Relaxed structures: CF on Bi2Te2Se

In the stack, the two sheets are strained by up to about 3% to share a cell.

The stack (Bi14C38F38Se7Te14), relaxed in r2SCAN+rVV10:
111
Lattice="11.2854 0 0 -5.6427 9.7734 0 0 0 27.7243" pbc="T T F"
Te 0 0 6.994
Te 7.255 1.396 6.994
Te 3.225 2.792 6.994
Te -0.806 4.189 6.994
Te 6.449 5.585 6.994
Te 2.418 6.981 6.994
Te -1.612 8.377 6.994
Bi 4.837 0.93 8.761
Bi 0.806 2.327 8.761
Bi 8.061 3.723 8.761
Bi 4.03 5.12 8.761
Bi 0 6.516 8.761
Bi -4.03 7.912 8.761
Bi 3.224 9.308 8.761
Se 2.418 0.465 10.623
Se 9.673 1.861 10.623
Se 5.643 3.258 10.625
Se 1.612 4.654 10.623
Se -2.418 6.05 10.623
Se 4.837 7.447 10.623
Se 0.806 8.842 10.623
Bi 0 0 12.487
Bi 7.255 1.396 12.487
Bi 3.224 2.792 12.486
Bi -0.806 4.188 12.486
Bi 6.449 5.585 12.486
Bi 2.419 6.981 12.486
Bi -1.612 8.377 12.486
Te -0.001 6.515 14.249
Te 4.837 0.931 14.253
Te 0.806 2.328 14.251
Te 8.062 3.723 14.251
Te 4.03 5.12 14.252
Te -4.03 7.911 14.252
Te 3.224 9.308 14.252
F 3.279 0.513 17.487
F 7.734 1.027 17.486
F 0.904 1.541 17.489
F 5.359 2.057 17.488
F -1.472 2.57 17.486
F 2.982 3.085 17.486
F 7.437 3.599 17.49
F 0.607 4.114 17.486
F 5.063 4.627 17.488
F -1.769 5.143 17.486
F 2.685 5.658 17.487
F 7.141 6.171 17.487
F 0.311 6.686 17.491
F 4.764 7.2 17.486
F -2.066 7.714 17.486
F 2.388 8.228 17.487
F -4.442 8.745 17.489
F 0.014 9.257 17.486
F 4.469 9.772 17.488
C 3.28 0.513 18.865
C 7.734 1.027 18.864
C 0.904 1.541 18.867
C 5.359 2.057 18.866
C -1.472 2.57 18.864
C 2.983 3.085 18.864
C 7.437 3.599 18.868
C 0.607 4.114 18.864
C 5.062 4.628 18.866
C -1.769 5.143 18.864
C 2.686 5.657 18.865
C 7.141 6.171 18.865
C 0.31 6.686 18.869
C 4.764 7.2 18.864
C -2.066 7.714 18.864
C 2.389 8.229 18.865
C -4.442 8.744 18.867
C 0.013 9.257 18.864
C 4.468 9.772 18.866
C 0.31 0.17 19.349
C 4.765 0.685 19.347
C 9.219 1.199 19.347
C 2.389 1.713 19.347
C 6.844 2.228 19.348
C 0.013 2.742 19.347
C 4.468 3.256 19.347
C 8.922 3.771 19.347
C 2.092 4.285 19.347
C 6.547 4.799 19.348
C -0.284 5.314 19.348
C 4.171 5.828 19.347
C -2.66 6.343 19.347
C 1.795 6.857 19.348
C 6.249 7.372 19.347
C -0.581 7.886 19.348
C 3.874 8.4 19.347
C -2.957 8.915 19.347
C 1.498 9.429 19.347
F 0.31 0.17 20.725
F 4.765 0.685 20.724
F 9.219 1.199 20.723
F 2.389 1.713 20.724
F 6.844 2.227 20.725
F 0.013 2.742 20.724
F 4.467 3.256 20.724
F 8.923 3.771 20.724
F 2.092 4.285 20.723
F 6.547 4.8 20.725
F -0.284 5.313 20.724
F 4.171 5.829 20.724
F -2.66 6.343 20.723
F 1.795 6.858 20.725
F 6.249 7.371 20.724
F -0.581 7.887 20.724
F 3.873 8.401 20.724
F -2.957 8.914 20.724
F 1.498 9.429 20.724
